Relaxed point defects in Ti2Sn3O10 (P-421m)

Each is one defect in a periodic cell, named by the atoms that it adds and removes. Nearby atoms may have rearranged, and its site needn't be the most stable one. Unless it was free, the lattice is the bulk crystal's, which may come from another functional.

One Ti vacancy (O80Sn24Ti15, charge -4), relaxed in r2SCAN:
119
Lattice="9.3872 0 0 0 9.3872 0 0 0 15.5526" pbc="T T T"
O 7.876 0.836 0.744
O 3.279 0.912 0.725
Ti 4.692 2.346 0.723
O 6.11 3.784 0.725
O 1.512 3.859 0.743
O 3.277 5.625 0.734
O 7.951 5.627 0.724
Ti 0.002 7.043 0.723
Ti 4.691 7.041 0.745
O 1.436 8.456 0.726
O 6.111 8.457 0.734
Ti 7.056 0.017 2.141
Ti 2.329 4.677 2.142
Ti 2.297 0.052 2.181
O 5.631 1.427 2.167
O 3.757 3.267 2.167
Ti 7.092 4.644 2.181
O 0.919 6.103 2.167
O 5.619 6.116 2.166
O 3.77 7.966 2.166
O 8.468 7.979 2.167
O 1.056 1.293 2.357
O 8.335 3.404 2.357
O 7.932 0.892 3.723
Sn 0 2.348 3.661
O 1.457 3.803 3.724
O 3.255 5.603 3.746
Sn 4.696 7.04 3.744
O 6.134 8.48 3.747
O 3.333 0.849 3.762
Sn 4.695 2.348 3.752
O 6.056 3.846 3.762
O 7.888 5.681 3.763
Sn 0.001 7.041 3.752
O 1.5 8.402 3.761
Sn 2.348 0.001 5.329
Sn 2.351 4.698 5.326
Sn 7.043 4.693 5.329
Sn 7.039 9.386 5.326
O 0.909 1.438 5.353
O 5.627 1.457 5.382
O 3.762 3.238 5.382
O 8.481 3.256 5.354
O 0.891 6.108 5.382
O 5.602 6.132 5.395
O 3.787 7.949 5.394
O 8.499 7.975 5.382
O 3.26 0.908 6.971
O 7.951 0.911 6.965
Sn 0.002 2.347 6.955
Sn 4.695 2.347 6.976
O 1.439 3.784 6.965
O 6.13 3.786 6.972
O 3.253 5.6 6.974
O 7.949 5.606 6.972
Sn 0.001 7.041 6.976
Sn 4.695 7.041 6.983
O 1.441 8.475 6.972
O 6.137 8.483 6.974
Sn 2.346 0.003 8.579
Sn 7.049 0.007 8.579
O 0.908 1.441 8.583
O 5.606 1.44 8.585
O 3.783 3.255 8.585
O 8.483 3.254 8.583
Sn 2.341 4.687 8.58
Sn 7.045 4.691 8.579
O 0.908 6.129 8.584
O 5.605 6.131 8.591
O 3.785 7.951 8.591
O 8.481 7.953 8.585
O 3.264 0.909 10.175
O 7.947 0.907 10.186
Sn 0.002 2.347 10.238
Sn 4.695 2.347 10.214
O 1.441 3.788 10.186
O 6.126 3.784 10.175
O 3.256 5.603 10.176
O 7.95 5.61 10.176
Sn 0.002 7.04 10.214
Sn 4.695 7.041 10.23
O 1.439 8.471 10.175
O 6.133 8.479 10.176
Sn 2.344 0.004 11.813
O 0.905 1.442 11.814
O 5.609 1.459 11.81
O 3.779 3.234 11.809
O 8.484 3.252 11.815
Sn 2.359 4.705 11.817
Sn 7.044 4.691 11.813
O 0.888 6.126 11.81
O 5.6 6.135 11.806
O 3.788 7.947 11.807
O 8.501 7.956 11.809
Sn 7.03 9.377 11.818
O 3.346 0.912 13.358
O 7.964 0.925 13.379
Ti 4.695 2.347 13.373
O 1.424 3.77 13.379
O 6.04 3.783 13.356
O 3.288 5.635 13.375
O 7.952 5.695 13.357
Ti 0 7.04 13.373
Ti 4.694 7.043 13.431
O 1.436 8.388 13.358
O 6.1 8.446 13.375
Ti 9.384 2.35 13.494
O 1.006 1.34 14.625
O 8.378 3.357 14.622
Ti 2.279 0.069 14.837
O 5.613 1.454 14.806
O 3.776 3.241 14.806
Ti 7.101 4.633 14.839
O 0.894 6.122 14.806
O 5.598 6.136 14.799
O 3.791 7.944 14.8
O 8.494 7.96 14.805
Ti 7.076 0.035 14.865
Ti 2.314 4.66 14.863

One Sn vacancy (O80Sn23Ti16, charge -4), loosely relaxed in r2SCAN:
119
Lattice="9.3872 0 0 0 9.3872 0 0 0 15.5526" pbc="T T T"
O 3.299 0.895 0.701
O 7.96 0.92 0.715
Ti 4.694 2.342 0.721
O 1.428 3.775 0.715
O 6.09 3.8 0.701
O 3.268 5.614 0.688
O 7.935 5.644 0.702
Ti 0.004 7.038 0.721
O 1.453 8.436 0.701
O 6.121 8.467 0.687
Ti 4.691 7.045 0.753
Ti 9.383 2.355 0.913
O 1.007 1.34 2.032
O 8.377 3.355 2.035
O 5.64 1.436 2.145
O 3.748 3.257 2.145
O 0.911 6.095 2.146
O 5.623 6.112 2.123
O 3.766 7.97 2.124
O 8.477 7.987 2.145
Ti 2.289 0.055 2.219
Ti 7.086 4.646 2.216
Ti 7.141 0.097 2.283
Ti 2.25 4.594 2.282
O 3.291 0.866 3.7
O 7.896 0.852 3.684
Sn 4.694 2.347 3.743
O 1.495 3.838 3.683
O 6.095 3.829 3.701
O 3.266 5.611 3.738
O 7.906 5.638 3.7
Sn -0.001 7.04 3.743
Sn 4.695 7.039 3.739
O 1.481 8.443 3.701
O 6.123 8.469 3.738
Sn 2.327 0.021 5.349
Sn 7.069 0.027 5.331
Sn 2.32 4.665 5.33
Sn 7.064 4.671 5.348
O 0.964 1.383 5.448
O 5.616 1.454 5.361
O 3.773 3.237 5.363
O 8.426 3.307 5.448
O 0.893 6.118 5.361
O 5.615 6.12 5.363
O 3.775 7.959 5.363
O 8.497 7.961 5.363
Sn 0.001 2.346 6.86
O 3.333 0.859 6.997
O 7.937 0.893 6.983
Sn 4.696 2.345 6.978
O 1.454 3.799 6.983
O 6.057 3.832 6.997
O 3.258 5.602 6.96
O 7.903 5.677 6.997
Sn 0.002 7.039 6.977
Sn 4.695 7.039 6.967
O 1.489 8.401 6.997
O 6.131 8.476 6.96
Sn 2.343 0.005 8.575
O 0.911 1.437 8.576
O 5.621 1.449 8.599
O 3.771 3.241 8.599
O 8.481 3.253 8.578
Sn 2.351 4.693 8.578
Sn 7.05 4.685 8.575
O 0.899 6.114 8.599
O 5.603 6.132 8.601
O 3.789 7.945 8.601
O 8.493 7.963 8.599
Sn 7.041 9.384 8.577
O 3.267 0.904 10.191
O 7.952 0.907 10.188
Sn 0.004 2.344 10.192
Sn 4.696 2.345 10.213
O 1.441 3.783 10.189
O 6.124 3.787 10.191
O 3.254 5.596 10.199
O 7.948 5.61 10.191
Sn 0.003 7.038 10.213
Sn 4.696 7.039 10.22
O 1.443 8.467 10.191
O 6.138 8.481 10.199
Sn 2.343 0.004 11.809
Sn 7.059 0.016 11.819
O 0.9 1.446 11.817
O 5.598 1.452 11.824
O 3.794 3.24 11.824
O 8.491 3.243 11.815
Sn 2.331 4.676 11.819
Sn 7.049 4.686 11.81
O 0.896 6.137 11.824
O 5.6 6.134 11.822
O 3.792 7.942 11.821
O 8.494 7.941 11.824
O 3.297 0.935 13.375
O 7.98 0.938 13.387
Ti 0.002 2.347 13.441
Ti 4.694 2.346 13.373
O 1.408 3.753 13.386
O 6.095 3.755 13.376
O 3.277 5.621 13.377
O 7.979 5.639 13.376
Ti 0.001 7.041 13.373
Ti 4.699 7.042 13.398
O 1.412 8.437 13.375
O 6.112 8.457 13.376
O 0.933 1.414 14.785
O 5.608 1.442 14.795
O 3.781 3.25 14.794
O 8.459 3.276 14.789
O 0.905 6.126 14.796
O 5.61 6.125 14.767
O 3.782 7.953 14.768
O 8.484 7.953 14.794
Ti 2.324 0.024 14.853
Ti 2.38 4.721 14.88
Ti 7.059 4.675 14.852
Ti 7.018 9.36 14.882

One Sn vacancy (O80Sn23Ti16, charge -3, atomic moments summing to 0.8 μB), loosely relaxed in r2SCAN:
119
Lattice="9.3872 0 0 0 9.3872 0 0 0 15.5526" pbc="T T T"
O 3.299 0.898 0.705
O 7.962 0.922 0.718
Ti 4.694 2.343 0.72
O 1.426 3.772 0.718
O 6.09 3.797 0.705
O 3.27 5.616 0.692
O 7.938 5.645 0.705
Ti 0.003 7.038 0.72
Ti 4.691 7.046 0.748
O 1.45 8.436 0.705
O 6.119 8.465 0.691
Ti 9.384 2.354 0.907
O 1.007 1.34 2.032
O 8.378 3.356 2.034
O 5.642 1.435 2.149
O 3.747 3.259 2.148
O 0.912 6.093 2.149
O 5.626 6.109 2.122
O 3.762 7.972 2.123
O 8.476 7.988 2.149
Ti 2.29 0.055 2.219
Ti 7.087 4.645 2.216
Ti 7.141 0.098 2.286
Ti 2.249 4.593 2.285
O 3.284 0.87 3.705
O 7.899 0.857 3.691
Sn 4.694 2.346 3.745
O 1.491 3.836 3.69
O 6.103 3.824 3.705
O 3.266 5.611 3.73
O 7.91 5.631 3.704
Sn 0 7.04 3.745
Sn 4.695 7.039 3.734
O 1.477 8.45 3.705
O 6.123 8.469 3.731
Sn 2.34 0.008 5.348
Sn 7.059 0.017 5.331
Sn 2.331 4.675 5.331
Sn 7.051 4.683 5.346
O 0.958 1.389 5.436
O 5.616 1.452 5.36
O 3.774 3.239 5.362
O 8.435 3.299 5.432
O 0.895 6.119 5.36
O 5.611 6.124 5.36
O 3.78 7.954 5.36
O 8.495 7.96 5.362
Sn 0.004 2.344 6.889
O 3.318 0.868 6.989
O 7.94 0.899 6.972
Sn 4.696 2.345 6.976
O 1.448 3.795 6.972
O 6.073 3.823 6.987
O 3.258 5.602 6.961
O 7.912 5.661 6.988
Sn 0.002 7.038 6.976
Sn 4.696 7.039 6.969
O 1.479 8.416 6.988
O 6.132 8.476 6.961
Sn 2.344 0.003 8.578
O 0.912 1.436 8.578
O 5.619 1.447 8.595
O 3.773 3.243 8.594
O 8.481 3.253 8.578
Sn 2.351 4.693 8.577
Sn 7.048 4.686 8.577
O 0.9 6.116 8.595
O 5.604 6.131 8.599
O 3.788 7.946 8.599
O 8.491 7.962 8.594
Sn 7.041 9.384 8.577
O 3.266 0.905 10.192
O 7.952 0.907 10.188
Sn 0.003 2.344 10.196
Sn 4.696 2.345 10.211
O 1.44 3.783 10.188
O 6.126 3.786 10.192
O 3.253 5.596 10.199
O 7.949 5.609 10.191
Sn 0.002 7.039 10.211
Sn 4.696 7.038 10.219
O 1.442 8.469 10.192
O 6.138 8.481 10.199
Sn 2.343 0.004 11.809
Sn 7.059 0.016 11.818
O 0.9 1.447 11.821
O 5.596 1.452 11.828
O 3.794 3.239 11.828
O 8.491 3.243 11.82
Sn 2.332 4.676 11.818
Sn 7.048 4.687 11.809
O 0.895 6.138 11.828
O 5.599 6.135 11.825
O 3.792 7.942 11.824
O 8.495 7.94 11.828
O 3.297 0.935 13.38
O 7.981 0.939 13.39
Ti 0.002 2.348 13.429
Ti 4.694 2.346 13.366
O 1.408 3.752 13.39
O 6.094 3.754 13.379
O 3.278 5.622 13.38
O 7.98 5.64 13.379
Ti 0.001 7.04 13.366
Ti 4.698 7.042 13.388
O 1.411 8.437 13.38
O 6.112 8.456 13.38
Ti 2.323 0.024 14.848
O 0.934 1.413 14.786
O 5.61 1.44 14.799
O 3.779 3.253 14.798
O 8.457 3.278 14.789
Ti 7.06 4.674 14.847
O 0.908 6.124 14.8
O 5.612 6.123 14.769
O 3.779 7.955 14.77
O 8.482 7.955 14.798
Ti 2.381 4.722 14.878
Ti 7.017 9.358 14.88

One interstitial O atom (O81Sn24Ti16, charge -2), loosely relaxed in r2SCAN:
121
Lattice="9.3872 0 0 0 9.3872 0 0 0 15.5526" pbc="T T T"
O 7.873 0.934 0.748
Ti 0.056 1.997 0.727
Ti 4.692 2.306 0.729
O 6.074 3.75 0.738
O 1.419 3.777 0.737
O 3.258 5.532 0.744
O 7.874 5.546 0.724
Ti 4.353 7.086 0.747
Ti 0.361 7.375 0.709
O 2.309 7.85 0.706
O 6.111 8.493 0.735
O 0.806 9.349 0.71
O 3.266 0.937 0.751
O 8.427 3.262 2.138
Ti 7.071 4.692 2.143
O 0.921 6.142 2.135
O 5.57 6.123 2.111
O 8.463 7.983 2.135
Ti 2.329 9.373 2.116
O 5.601 1.399 2.171
O 3.715 3.273 2.167
Ti 2.286 4.635 2.188
Ti 7.004 9.31 2.186
O 1.036 1.582 2.308
O 3.907 8.101 2.316
O 3.23 0.906 3.709
O 7.931 0.918 3.713
Sn 4.667 2.351 3.747
O 6.104 3.796 3.739
O 3.241 5.603 3.711
O 7.907 5.591 3.727
Sn 9.355 7.03 3.729
O 1.424 8.491 3.67
Sn 9.324 2.417 3.764
O 1.389 3.883 3.753
Sn 4.751 6.991 3.762
O 6.211 8.455 3.753
Sn 2.33 0.005 5.301
Sn 7.064 0.04 5.344
Sn 2.359 4.744 5.342
Sn 7.003 4.684 5.347
O 5.591 1.443 5.367
O 0.891 1.46 5.36
O 3.758 3.27 5.368
O 8.449 3.276 5.398
O 5.598 6.127 5.404
O 0.902 6.159 5.36
O 3.783 7.954 5.355
O 8.481 7.97 5.358
O 3.237 0.916 6.947
O 7.956 0.939 6.977
Sn 0.015 2.37 6.983
Sn 4.668 2.352 6.973
O 1.433 3.821 6.959
O 6.108 3.788 6.984
O 3.253 5.637 6.978
O 7.936 5.616 6.959
Sn 4.685 7.083 6.981
Sn 9.371 7.058 6.971
O 1.427 8.493 6.952
O 6.138 8.501 6.959
Sn 2.332 0.016 8.571
Sn 7.032 0.023 8.576
O 5.578 1.441 8.584
O 0.918 1.463 8.585
O 3.756 3.265 8.583
O 8.484 3.283 8.592
Sn 2.335 4.719 8.579
Sn 7.034 4.716 8.58
O 0.894 6.151 8.586
O 5.599 6.163 8.59
O 3.782 7.988 8.586
O 8.466 7.97 8.586
O 3.239 0.917 10.189
O 7.951 0.942 10.173
Sn 0.022 2.365 10.218
Sn 4.665 2.352 10.21
O 1.432 3.821 10.191
O 6.106 3.785 10.17
O 3.259 5.633 10.174
O 7.936 5.615 10.198
Sn 4.683 7.086 10.218
Sn 9.37 7.057 10.219
O 1.423 8.487 10.18
O 6.14 8.5 10.19
Sn 2.321 0.005 11.822
Sn 7.067 0.035 11.799
O 0.883 1.454 11.821
O 5.582 1.452 11.821
O 3.772 3.259 11.824
O 8.465 3.267 11.803
Sn 2.359 4.742 11.798
Sn 6.998 4.679 11.802
O 5.587 6.143 11.8
O 0.892 6.17 11.836
O 3.774 7.948 11.823
O 8.494 7.959 11.837
O 3.275 0.944 13.387
O 7.96 0.954 13.405
Ti 4.65 2.317 13.368
Ti 9.273 2.412 13.396
O 6.072 3.749 13.377
O 1.365 3.847 13.354
O 3.275 5.633 13.405
O 7.946 5.622 13.379
Ti 4.714 6.958 13.391
Ti 9.306 6.964 13.4
O 6.171 8.427 13.354
O 1.397 8.458 13.438
O 1.01 1.592 14.653
O 3.926 8.071 14.651
O 5.57 1.422 14.803
O 3.738 3.241 14.801
O 8.442 3.225 14.832
Ti 2.283 4.588 14.827
O 5.552 6.117 14.832
O 0.89 6.157 14.827
O 8.478 7.955 14.828
Ti 6.979 9.289 14.821
Ti 6.981 4.681 14.893
Ti 2.292 9.336 14.853

One interstitial Ti atom (O80Sn24Ti17, charge +4), loosely relaxed in r2SCAN:
121
Lattice="9.3872 0 0 0 9.3872 0 0 0 15.5526" pbc="T T T"
O 8.092 0.745 0.583
O 1.289 8.639 0.583
Ti 0.009 2.613 0.743
O 6.097 3.801 0.734
O 3.289 5.586 0.734
Ti 9.38 6.776 0.746
O 3.32 0.915 0.804
Ti 4.752 2.402 0.803
O 1.414 3.85 0.755
O 7.972 5.538 0.755
Ti 4.636 6.985 0.804
O 6.063 8.469 0.804
O 0.923 1.454 2.144
O 5.694 1.452 2.131
O 3.692 7.934 2.13
O 8.462 7.933 2.144
Ti 2.238 0.074 2.247
O 3.759 3.285 2.179
O 8.403 3.258 2.183
O 0.982 6.128 2.183
O 5.626 6.101 2.179
Ti 7.148 9.317 2.248
Ti 2.397 4.687 2.298
Ti 6.99 4.7 2.298
O 3.231 0.885 3.683
O 7.962 0.865 3.704
O 1.443 3.811 3.702
O 6.124 3.798 3.724
O 3.261 5.588 3.725
O 7.942 5.576 3.702
O 1.423 8.522 3.703
O 6.154 8.502 3.684
Sn 4.709 2.305 3.771
Sn 9.383 2.345 3.777
Sn 0.001 7.043 3.777
Sn 4.676 7.082 3.771
O 3.773 3.236 5.34
O 8.454 3.256 5.348
O 0.931 6.131 5.348
O 5.612 6.151 5.34
Sn 2.339 0.01 5.378
O 5.614 1.421 5.358
O 0.919 1.453 5.357
Sn 2.353 4.683 5.383
Sn 7.031 4.703 5.383
O 8.466 7.934 5.358
O 3.772 7.966 5.358
Sn 7.045 9.376 5.378
O 3.261 0.91 6.971
O 7.961 0.902 6.972
Sn 4.686 2.347 6.98
Sn 9.373 2.356 6.98
O 1.421 3.79 6.972
O 6.106 3.793 6.971
O 3.278 5.593 6.971
O 7.963 5.596 6.972
Sn 0.012 7.03 6.981
Sn 4.699 7.039 6.981
O 1.423 8.484 6.972
O 6.123 8.476 6.972
Sn 2.342 0.008 8.586
O 5.617 1.426 8.582
O 0.927 1.45 8.583
O 3.767 3.231 8.603
O 8.457 3.25 8.598
Sn 2.354 4.688 8.578
Sn 7.03 4.698 8.578
O 0.928 6.136 8.598
O 5.618 6.155 8.603
O 8.458 7.936 8.583
O 3.768 7.961 8.583
Sn 7.043 9.378 8.586
O 3.267 0.884 10.236
O 7.987 0.888 10.217
Sn 0.016 2.341 10.177
Sn 4.708 2.302 10.184
O 1.425 3.801 10.211
O 6.097 3.777 10.19
O 3.289 5.609 10.189
O 7.961 5.585 10.211
Sn 9.37 7.046 10.177
Sn 4.677 7.085 10.184
O 1.399 8.498 10.217
O 6.12 8.502 10.237
Sn 2.286 0.006 11.815
O 3.8 3.234 11.834
O 8.439 3.218 11.83
Sn 2.385 4.712 11.761
Sn 7.002 4.674 11.76
O 0.947 6.168 11.83
O 5.586 6.151 11.834
Sn 7.101 9.381 11.816
O 0.895 1.505 11.872
O 5.662 1.483 11.883
O 3.724 7.904 11.883
O 8.492 7.882 11.872
Ti 4.707 2.422 13.279
Ti 0.032 2.562 13.289
Ti 9.355 6.824 13.29
Ti 4.681 6.964 13.28
O 3.325 0.928 13.356
O 1.398 3.838 13.364
O 6.078 3.781 13.397
O 7.989 5.548 13.364
O 3.309 5.605 13.396
O 6.06 8.458 13.356
O 8.119 0.781 13.519
O 1.268 8.606 13.52
Ti 9.385 -0.001 14.83
O 5.556 1.442 14.818
O 1.007 1.581 14.815
O 3.756 3.256 14.812
O 8.449 3.262 14.809
O 0.937 6.126 14.81
O 5.63 6.131 14.811
O 8.377 7.807 14.812
O 3.829 7.943 14.818
Ti 2.747 0.033 14.866
Ti 2.469 4.651 14.855
Ti 6.92 4.738 14.856
Ti 6.638 9.35 14.868

One interstitial Ti atom (O80Sn24Ti17, charge +3, atomic moments summing to 0.9 μB), relaxed in r2SCAN:
121
Lattice="9.3872 0 0 0 9.3872 0 0 0 15.5526" pbc="T T T"
O 8.089 0.767 0.618
O 1.294 8.618 0.617
Ti 0.015 2.598 0.739
O 6.093 3.802 0.736
O 3.293 5.585 0.736
Ti 9.373 6.792 0.74
O 3.325 0.917 0.804
Ti 4.743 2.379 0.79
O 1.421 3.846 0.761
O 7.964 5.542 0.761
Ti 4.644 7.008 0.791
O 6.059 8.469 0.804
O 0.927 1.454 2.149
O 5.695 1.453 2.135
O 3.69 7.934 2.134
O 8.458 7.933 2.149
Ti 2.231 0.05 2.231
O 3.763 3.285 2.178
O 8.409 3.273 2.187
O 0.977 6.114 2.188
O 5.622 6.102 2.178
Ti 7.155 9.338 2.231
Ti 2.397 4.69 2.288
Ti 6.99 4.697 2.288
O 3.233 0.879 3.688
O 7.964 0.87 3.715
O 1.449 3.808 3.708
O 6.123 3.795 3.73
O 3.262 5.592 3.73
O 7.936 5.579 3.708
O 1.421 8.516 3.714
O 6.152 8.507 3.688
Sn 4.702 2.302 3.767
Sn 9.385 2.348 3.773
Sn 0 7.039 3.773
Sn 4.683 7.085 3.768
O 3.773 3.236 5.345
O 5.611 6.15 5.345
Sn 2.342 0.012 5.372
O 5.613 1.424 5.361
O 0.92 1.455 5.359
O 8.458 3.259 5.352
Sn 2.354 4.683 5.38
Sn 7.03 4.703 5.38
O 0.928 6.127 5.352
O 8.465 7.932 5.36
O 3.772 7.963 5.361
Sn 7.042 9.374 5.372
O 3.262 0.909 6.972
O 7.96 0.901 6.97
Sn 4.687 2.346 6.981
Sn 9.374 2.354 6.979
O 1.423 3.789 6.973
O 6.107 3.793 6.972
O 3.278 5.593 6.972
O 7.961 5.597 6.973
Sn 0.011 7.032 6.98
Sn 4.697 7.04 6.981
O 1.424 8.485 6.97
O 6.123 8.477 6.973
Sn 2.341 0.007 8.585
O 0.924 1.449 8.583
O 5.618 1.427 8.583
O 3.769 3.232 8.602
O 8.457 3.251 8.595
Sn 2.355 4.687 8.579
Sn 7.03 4.699 8.579
O 0.928 6.135 8.595
O 5.616 6.155 8.602
O 8.461 7.936 8.583
O 3.767 7.959 8.584
Sn 7.044 9.378 8.586
O 3.266 0.883 10.231
O 7.985 0.892 10.21
Sn 0.013 2.344 10.181
Sn 4.707 2.303 10.19
O 1.428 3.799 10.205
O 6.097 3.779 10.188
O 3.288 5.607 10.188
O 7.957 5.587 10.205
Sn 9.372 7.042 10.182
Sn 4.678 7.083 10.19
O 1.401 8.495 10.21
O 6.119 8.503 10.231
Sn 2.285 0.002 11.816
O 3.802 3.232 11.835
O 8.445 3.231 11.824
Sn 2.385 4.707 11.764
Sn 7.002 4.679 11.764
O 0.942 6.156 11.824
O 5.584 6.154 11.834
Sn 7.101 9.385 11.816
O 0.9 1.505 11.86
O 5.661 1.481 11.875
O 3.725 7.905 11.875
O 8.487 7.882 11.86
Ti 4.706 2.404 13.297
Ti 0.031 2.552 13.3
Ti 9.356 6.835 13.3
Ti 4.682 6.982 13.296
O 3.325 0.924 13.351
O 1.403 3.833 13.363
O 6.074 3.779 13.394
O 3.312 5.607 13.393
O 7.983 5.553 13.363
O 6.061 8.462 13.351
O 8.117 0.81 13.495
O 1.269 8.577 13.495
Ti 9.385 0.001 14.829
O 5.58 1.443 14.816
O 1.01 1.604 14.815
O 3.757 3.253 14.809
O 8.438 3.274 14.813
O 0.948 6.113 14.813
O 5.629 6.134 14.809
O 8.375 7.783 14.814
O 3.806 7.943 14.815
Ti 2.69 0.043 14.867
Ti 2.465 4.664 14.856
Ti 6.922 4.724 14.856
Ti 6.696 9.341 14.868

One interstitial Sn atom (O80Sn25Ti16, charge +4), loosely relaxed in r2SCAN:
121
Lattice="9.3872 0 0 0 9.3872 0 0 0 15.5526" pbc="T T T"
O 3.318 1.011 0.607
Ti 9.295 2.311 0.638
Ti 4.8 2.412 0.614
Ti 5.043 7.086 0.623
Ti 9.098 7.08 0.632
O 1.448 3.756 0.685
O 7.9 5.661 0.729
O 6.215 8.503 0.728
O 7.943 0.973 0.755
O 6.145 3.802 0.755
O 1.572 8.33 0.847
O 3.158 5.703 0.857
Ti 2.373 6.98 1.903
Ti 7.027 0.108 2.244
O 5.604 1.413 2.169
O 0.889 1.573 2.191
O 3.762 3.205 2.201
O 8.475 3.357 2.168
Ti 2.303 4.281 2.22
Ti 7.074 4.662 2.23
O 0.819 6.044 2.207
O 5.635 6.131 2.156
O 8.478 8.038 2.157
O 3.887 8.077 2.197
Sn 2.431 0.353 2.25
O 3.126 5.77 3.529
O 1.577 8.369 3.613
O 7.897 0.96 3.721
O 6.197 3.82 3.717
O 7.873 5.65 3.738
O 6.221 8.509 3.739
Sn 4.79 2.385 3.813
Sn 9.323 2.394 3.803
O 1.474 3.776 3.787
Sn 4.823 7.046 3.799
Sn 9.278 7.099 3.799
O 3.297 1.008 3.882
O 0.87 1.381 5.328
O 3.86 3.41 5.332
O 0.886 6.17 5.338
O 3.825 7.961 5.344
Sn 7.054 0.055 5.406
O 5.635 1.486 5.407
O 8.497 3.309 5.391
Sn 7.054 4.717 5.403
Sn 2.379 4.806 5.355
O 5.575 6.092 5.393
O 8.525 8.056 5.393
Sn 2.349 9.357 5.386
O 1.482 3.804 6.932
O 3.248 0.965 6.951
O 7.967 0.967 6.991
Sn 0.049 2.365 6.984
Sn 4.673 2.409 6.992
O 6.15 3.801 6.992
O 3.239 5.688 6.977
O 7.951 5.667 6.975
Sn 0.018 7.072 7.004
Sn 4.707 7.083 7.008
O 1.478 8.47 6.989
O 6.156 8.492 6.975
Sn 2.381 0.044 8.583
Sn 7.052 0.045 8.585
O 0.937 1.463 8.6
O 5.599 1.458 8.581
O 3.787 3.308 8.604
O 8.518 3.311 8.58
Sn 2.342 4.726 8.574
Sn 7.064 4.723 8.587
O 0.904 6.144 8.603
O 5.617 6.145 8.594
O 3.815 8.007 8.608
O 8.492 8.006 8.593
O 3.278 0.959 10.211
O 7.961 0.957 10.212
Sn 0.006 2.388 10.184
Sn 4.726 2.378 10.184
O 1.449 3.807 10.208
O 6.158 3.807 10.212
O 3.269 5.651 10.193
O 7.969 5.651 10.204
Sn 0.001 7.091 10.188
Sn 4.726 7.059 10.191
O 1.451 8.503 10.194
O 6.146 8.502 10.202
Sn 2.358 0.024 11.766
Sn 7.043 0.022 11.782
O 0.92 1.478 11.849
O 3.806 3.286 11.841
Sn 2.368 4.737 11.767
Sn 7.069 4.746 11.784
O 0.91 6.173 11.84
O 3.81 7.969 11.843
O 5.597 1.485 11.857
O 8.518 3.279 11.861
O 5.598 6.173 11.862
O 8.512 7.972 11.863
Ti 0.021 2.342 13.287
Ti 4.703 2.445 13.285
Ti 0.067 7.054 13.3
Ti 4.637 7.073 13.309
O 3.304 0.954 13.392
O 7.993 0.981 13.379
O 1.424 3.793 13.395
O 6.127 3.784 13.378
O 3.261 5.676 13.405
O 8.005 5.652 13.411
O 1.459 8.457 13.396
O 6.108 8.502 13.411
Ti 2.442 0.035 14.74
Ti 7.032 0.084 14.744
O 0.905 1.407 14.841
O 5.644 1.486 14.789
O 3.821 3.34 14.814
O 8.48 3.29 14.798
Ti 2.265 4.725 14.77
Ti 7.089 4.667 14.767
O 5.648 6.113 14.765
O 8.474 8.036 14.77
O 0.886 6.161 14.862
O 3.844 7.952 14.863
